Relaxed structures: R-3c AlF3(10-14) on I-42d CdSnAs2(110)

3 cells of AlF3(10-14) on 2 of CdSnAs2(110), with [3-2-1-1] along [1-10]; the film is strained by +3.3% and +0.8% in the plane and −1.0% along its normal. The learned potential PET-MAD placed the film on the substrate, for up to three pairs of terminations. DFT then relaxed up to 6 Å on each side of the interface, with the rest of the substrate held and the rest of the film rigid, and the same atoms of each slab alone.

The interface (48 Al, 44 As, 22 Cd, 144 F and 22 Sn atoms), relaxed in r2SCAN+rVV10:
280
Lattice="5.0674 7.0182 0 -9.7201 7.0182 0 0 0 57.6" pbc="T T F"
As -4.935 6.305 6.956
As 2.459 6.305 6.956
As -0.15 2.714 7.226
As -2.477 9.732 7.226
Cd -5.174 3.846 7.812
Cd 2.219 3.846 7.812
Sn -2.75 7.201 7.816
Sn 4.644 7.2 7.816
Cd -5.932 6.981 9.345
Cd 1.462 6.981 9.345
Sn -1.194 3.55 9.475
As -8.466 6.177 9.507
As -1.072 6.177 9.507
As -5.974 9.634 9.547
As 1.42 9.633 9.547
Sn -3.52 10.568 9.475
As 0.027 2.658 11.645
As -4.835 6.132 11.647
As 2.559 6.132 11.647
As -2.299 9.677 11.645
Cd -0.014 0.013 11.693
Sn 2.511 3.5 11.674
Cd -2.34 7.031 11.693
Sn 0.185 10.518 11.674
Cd -1.163 3.509 13.824
As -8.494 6.157 13.844
As -1.1 6.157 13.844
Sn -6.023 7.018 13.824
Sn 1.371 7.018 13.824
As -5.983 9.634 13.805
As 1.411 9.634 13.805
Cd -3.489 10.527 13.824
Sn 0 0 15.988
As 0.041 2.616 16.008
Cd -4.86 3.509 15.988
Cd 2.534 3.509 15.988
As -4.797 6.157 15.969
As 2.597 6.157 15.969
Sn -2.326 7.018 15.988
As -2.286 9.634 16.008
As -1.123 6.125 18.133
As -3.449 13.143 18.133
As -3.634 2.648 18.172
Sn -1.163 3.509 18.152
Cd -6.023 7.018 18.152
Cd 1.371 7.018 18.152
As -5.96 9.666 18.172
Sn -3.489 10.527 18.152
Cd 0 0 20.317
As 0.063 2.648 20.297
Sn -4.86 3.509 20.317
Sn 2.534 3.509 20.317
As -4.82 6.125 20.336
As 2.574 6.125 20.336
Cd -2.326 7.018 20.317
As -2.263 9.666 20.297
Cd -1.163 3.509 22.481
As -8.494 6.157 22.5
As -1.1 6.157 22.5
Sn -6.023 7.018 22.481
Sn 1.371 7.018 22.481
As -5.983 9.634 22.461
As 1.411 9.634 22.461
Cd -3.489 10.527 22.481
Cd 2.369 3.599 24.485
Cd -4.823 3.522 24.64
As -4.762 6.175 24.645
Sn 4.986 7.049 24.57
As -2.238 9.615 24.646
As 2.503 6.229 24.709
Sn -2.269 6.998 24.669
As -0.073 2.651 24.768
As -5.992 9.733 26.586
As -3.397 13.1 26.554
Sn -3.524 10.503 26.742
As -3.588 2.611 26.833
Cd -6.066 7.125 26.758
As -1.109 6.182 26.89
Sn -1.126 3.568 27.048
Cd 1.426 7.004 27.141
Cd 4.845 7.083 28.375
Sn -0.203 10.665 28.497
Sn 2.555 3.874 28.553
Cd -2.83 7.036 28.714
As 0.347 2.589 29.045
As -2.577 9.701 29.027
As -5.319 6.127 29.058
As 2.603 6.252 29.459
F -0.682 6.511 30.052
F -5.866 9.962 30.08
F 0.428 9.581 30.331
F -8.942 6.558 30.378
F -2.079 3.301 30.481
F -3.18 6.486 31.032
Al -0.719 2.958 31.456
F -5.245 8.142 31.496
F -0.926 1.131 31.571
F -0.089 4.655 31.623
Al -4.873 6.345 31.566
F -4.784 11.611 31.612
Al -5.059 13.436 31.602
Al -0.478 6.388 31.714
Al -5.22 9.899 31.683
F -4.831 4.532 31.802
F -0.81 8.155 31.928
Al -0.216 9.835 31.891
F -6.496 6.182 32.711
F 0.998 6.691 32.68
F -6.627 10.15 32.653
F -1.702 10.26 32.694
F 0.665 2.625 32.866
F -1.78 3.19 32.892
F 3.414 6.096 32.892
F -8.939 6.717 32.865
F -4.082 9.685 33.025
F -1.538 6.06 33.088
F -4.128 6.679 33.134
F 0.845 9.542 33.214
Al 1.993 2.899 34.081
F 1.68 4.669 34.129
Al -7.681 6.442 34.075
Al 2.125 6.416 34.114
F -7.273 8.189 34.101
F 2.61 8.144 34.181
F -2.332 8.194 34.168
Al -2.711 9.951 34.179
F -3.056 11.707 34.172
Al -2.815 2.902 34.27
F -3.264 4.652 34.32
Al -2.825 6.424 34.267
F 0.711 6.756 35.197
F -6.239 10.221 35.188
F -1.241 10.243 35.19
F -1.409 3.249 35.278
F -9.065 6.757 35.275
F -4.106 6.849 35.398
F -6.561 6.189 35.491
F 0.991 2.639 35.56
F -1.718 6.171 35.644
F 3.223 6.162 35.559
F -3.758 9.69 35.611
F 1.203 9.613 35.697
F -0.854 1.247 36.705
Al -0.381 2.994 36.688
F -4.835 4.741 36.673
F 0.094 4.741 36.673
Al -5.241 6.502 36.688
Al -0.312 6.502 36.688
Al 4.617 6.502 36.688
F -5.645 8.265 36.705
F -0.716 8.265 36.705
Al -5.172 10.012 36.688
Al -0.243 10.012 36.688
F -4.697 11.759 36.673
F -1.844 3.384 37.679
F -8.703 6.865 37.678
F -3.774 6.865 37.678
F 1.155 6.865 37.678
F -6.635 10.402 37.679
F -1.706 10.402 37.679
F 0.618 2.776 38.167
F -6.239 6.257 38.166
F -1.309 6.257 38.166
F 3.62 6.257 38.166
F -4.173 9.794 38.167
F 0.757 9.794 38.167
F -7.228 8.395 39.142
F -2.298 8.395 39.142
F 2.631 8.395 39.142
Al -2.843 3.138 39.157
Al 2.086 3.138 39.157
F -3.246 4.9 39.174
F 1.683 4.9 39.174
Al -7.703 6.648 39.157
Al -2.774 6.648 39.157
Al 2.156 6.648 39.157
Al -2.704 10.156 39.157
F -3.108 11.918 39.174
F -1.376 3.5 40.146
F -9.166 7.037 40.148
F -4.236 7.037 40.148
F 0.693 7.037 40.148
F -6.167 10.519 40.146
F -1.238 10.519 40.146
F -3.84 2.892 40.635
F 1.089 2.892 40.635
F -6.703 6.43 40.636
F -1.774 6.43 40.636
F 3.155 6.43 40.636
F -3.702 9.91 40.635
F -0.848 1.536 41.642
Al -0.375 3.283 41.625
F -4.829 5.03 41.61
F 0.1 5.03 41.61
Al -5.235 6.791 41.625
Al -0.306 6.791 41.625
Al 4.623 6.791 41.625
F -5.639 8.554 41.642
F -0.71 8.554 41.642
Al -5.166 10.302 41.625
Al -0.237 10.302 41.625
F -4.691 12.049 41.61
F -1.838 3.673 42.616
F -8.698 7.154 42.615
F -3.768 7.154 42.615
F 1.161 7.154 42.615
F -6.629 10.691 42.616
F -1.7 10.691 42.616
F 0.624 3.065 43.104
F -6.233 6.546 43.103
F -1.304 6.546 43.103
F 3.625 6.546 43.103
F -4.167 10.084 43.104
F 0.762 10.084 43.104
Al -2.837 3.427 44.094
Al 2.092 3.427 44.094
F -3.241 5.189 44.111
F 1.688 5.189 44.111
Al -7.697 6.937 44.094
Al -2.768 6.937 44.094
Al 2.161 6.937 44.094
F -7.222 8.684 44.079
F -2.293 8.684 44.079
F 2.636 8.684 44.079
Al -2.699 10.445 44.094
F -3.103 12.208 44.111
F -1.377 3.787 45.1
F -9.144 7.311 45.108
F -4.215 7.311 45.108
F 0.714 7.311 45.108
F -6.168 10.805 45.1
F -1.238 10.805 45.1
F -3.83 3.17 45.583
F 1.099 3.17 45.583
F -6.713 6.713 45.589
F -1.784 6.713 45.589
F 3.145 6.713 45.589
F -3.692 10.189 45.583
F -0.844 1.809 46.547
F -4.821 5.306 46.532
F 0.108 5.306 46.532
F -5.635 8.827 46.547
F -0.706 8.827 46.547
F -4.683 12.324 46.532
Al -0.361 3.552 46.57
Al -5.24 7.062 46.572
Al -0.311 7.062 46.572
Al 4.618 7.062 46.572
Al -5.151 10.57 46.57
Al -0.222 10.57 46.57
F -1.758 3.966 47.607
F -8.764 7.451 47.611
F -3.835 7.451 47.611
F 1.094 7.451 47.611
F -6.549 10.984 47.607
F -1.62 10.984 47.607
F -4.353 3.308 48.09
F 0.576 3.308 48.09
F -6.17 6.8 48.099
F -1.241 6.8 48.099
F 3.688 6.8 48.099
F -4.215 10.327 48.09
F -2.423 1.915 48.793
F -3.212 5.433 48.845
F 1.717 5.433 48.845
F -7.213 8.933 48.793
F -2.284 8.933 48.793
F -3.074 12.451 48.845
Al -2.86 3.661 48.976
Al 2.069 3.661 48.976
Al -7.666 7.179 48.985
Al -2.736 7.179 48.985
Al 2.193 7.179 48.985
Al -2.722 10.679 48.976
F -2.726 3.688 50.618
F 2.203 3.688 50.618
F -7.868 7.264 50.616
F -2.938 7.264 50.616
F 1.991 7.264 50.616
F -2.588 10.706 50.618

The strained slab of R-3c AlF3(10-14) alone (48 Al and 144 F atoms), relaxed in r2SCAN+rVV10:
192
Lattice="5.0674 7.0182 0 -9.7201 7.0182 0 0 0 33.6" pbc="T T F"
F -0.942 6.16 6.733
F 4.06 6.153 6.702
F -4.528 9.539 6.742
F 0.226 9.608 6.669
F 0.358 2.534 6.761
F -6.094 6.108 6.836
Al -0.331 2.745 8.236
Al -0.334 6.269 8.248
Al -5.155 9.761 8.24
Al -0.243 9.781 8.227
Al -5.097 13.283 8.232
F -4.838 4.509 8.327
F 0.078 4.505 8.325
Al -5.309 6.254 8.27
F -4.709 11.509 8.342
F -0.835 1.006 8.395
F -5.652 8.021 8.414
F -0.694 8.032 8.419
F -1.87 3.125 9.076
F -8.633 6.595 9.097
F -3.745 6.605 9.089
F 1.215 6.595 9.082
F -6.682 10.147 9.093
F -1.75 10.166 9.101
F 3.568 5.976 9.633
F 0.827 9.521 9.614
F 0.683 2.5 9.656
F -6.289 5.952 9.709
F -1.372 5.975 9.651
F -4.119 9.524 9.655
Al -2.819 2.881 10.621
Al -2.799 6.386 10.629
Al 2.145 6.386 10.628
F -2.311 8.127 10.636
F 2.612 8.13 10.647
Al -7.612 9.897 10.637
Al -2.686 9.899 10.642
F -3.242 4.633 10.666
F 1.695 4.635 10.667
Al -7.723 6.386 10.652
F -7.239 8.129 10.653
F -3.106 11.652 10.692
F -1.347 3.222 11.601
F -9.194 6.765 11.604
F -4.26 6.753 11.604
F 0.681 6.753 11.605
F -6.14 10.237 11.603
F -1.214 10.244 11.607
F 1.089 2.63 12.112
F -6.732 6.17 12.145
F -1.777 6.162 12.108
F 3.15 6.165 12.111
F -3.69 9.642 12.127
F 1.224 9.632 12.1
F -0.848 1.251 13.119
Al -0.376 2.998 13.102
F -4.83 4.745 13.087
F 0.1 4.745 13.087
Al -5.236 6.506 13.102
Al -0.306 6.506 13.102
Al 4.623 6.506 13.102
F -5.639 8.269 13.119
F -0.71 8.269 13.119
Al -5.166 10.017 13.102
Al -0.237 10.017 13.102
F -4.691 11.763 13.087
F -1.838 3.388 14.093
F -8.698 6.869 14.092
F -3.769 6.869 14.092
F 1.16 6.869 14.092
F -6.629 10.406 14.093
F -1.7 10.406 14.093
F 0.624 2.78 14.581
F -6.233 6.261 14.58
F -1.304 6.261 14.58
F 3.625 6.261 14.58
F -4.167 9.798 14.581
F 0.762 9.798 14.581
Al -2.837 3.142 15.571
Al 2.092 3.142 15.571
F -3.241 4.904 15.588
F 1.688 4.904 15.588
Al -7.697 6.652 15.57
Al -2.768 6.652 15.57
Al 2.161 6.652 15.57
F -7.222 8.399 15.555
F -2.293 8.399 15.555
F 2.636 8.399 15.555
Al -2.699 10.16 15.571
F -3.103 11.922 15.588
F -1.37 3.504 16.56
F -9.16 7.041 16.561
F -4.231 7.041 16.561
F 0.698 7.041 16.561
F -6.161 10.523 16.56
F -1.232 10.523 16.56
F -3.835 2.896 17.049
F 1.094 2.896 17.049
F -6.698 6.434 17.049
F -1.769 6.434 17.049
F 3.16 6.434 17.049
F -3.697 9.914 17.049
Al -0.37 3.287 18.039
F -4.824 5.034 18.024
F 0.105 5.034 18.024
Al -5.23 6.795 18.039
Al -0.301 6.795 18.039
Al 4.628 6.795 18.039
Al -5.161 10.306 18.039
Al -0.232 10.306 18.039
F -4.686 12.053 18.024
F -0.843 1.54 18.056
F -5.634 8.558 18.056
F -0.705 8.558 18.056
F -1.833 3.677 19.03
F -8.692 7.158 19.029
F -3.763 7.158 19.029
F 1.166 7.158 19.029
F -6.624 10.695 19.03
F -1.694 10.695 19.03
F 0.629 3.069 19.518
F -6.228 6.55 19.517
F -1.298 6.55 19.517
F 3.631 6.55 19.517
F -4.162 10.088 19.518
F 0.768 10.088 19.518
Al -2.832 3.431 20.508
Al 2.098 3.431 20.508
F -3.235 5.193 20.525
F 1.694 5.193 20.525
Al -7.692 6.941 20.507
Al -2.762 6.941 20.507
Al 2.167 6.941 20.507
F -7.217 8.688 20.492
F -2.287 8.688 20.492
F 2.642 8.688 20.492
Al -2.693 10.449 20.508
F -3.097 12.212 20.525
F -1.371 3.791 21.514
F -9.138 7.315 21.522
F -4.209 7.315 21.522
F 0.72 7.315 21.522
F -6.162 10.809 21.514
F -1.233 10.809 21.514
F -3.825 3.174 21.996
F 1.104 3.174 21.996
F -6.708 6.717 22.002
F -1.778 6.717 22.002
F 3.151 6.717 22.002
F -3.687 10.193 21.996
F -4.816 5.31 22.946
F 0.113 5.31 22.946
F -4.678 12.328 22.946
F -0.839 1.813 22.961
Al -0.355 3.556 22.983
Al -5.235 7.066 22.986
Al -0.306 7.066 22.986
Al 4.624 7.066 22.986
F -5.63 8.831 22.961
F -0.7 8.831 22.961
Al -5.146 10.574 22.983
Al -0.217 10.574 22.983
F -1.752 3.97 24.021
F -8.759 7.455 24.024
F -3.83 7.455 24.024
F 1.099 7.455 24.024
F -6.543 10.988 24.021
F -1.614 10.988 24.021
F -4.348 3.313 24.503
F 0.582 3.312 24.503
F -6.164 6.804 24.512
F -1.235 6.804 24.512
F 3.694 6.804 24.512
F -4.209 10.331 24.503
F -2.417 1.919 25.207
F -7.208 8.937 25.207
F -2.279 8.937 25.207
F -3.207 5.437 25.259
F 1.722 5.437 25.259
F -3.068 12.455 25.259
Al -2.855 3.665 25.39
Al 2.074 3.665 25.39
Al -7.66 7.183 25.398
Al -2.731 7.183 25.398
Al 2.198 7.183 25.398
Al -2.717 10.683 25.39
F -2.721 3.692 27.031
F 2.208 3.692 27.031
F -7.862 7.268 27.03
F -2.933 7.268 27.03
F 1.996 7.268 27.03
F -2.583 10.71 27.031
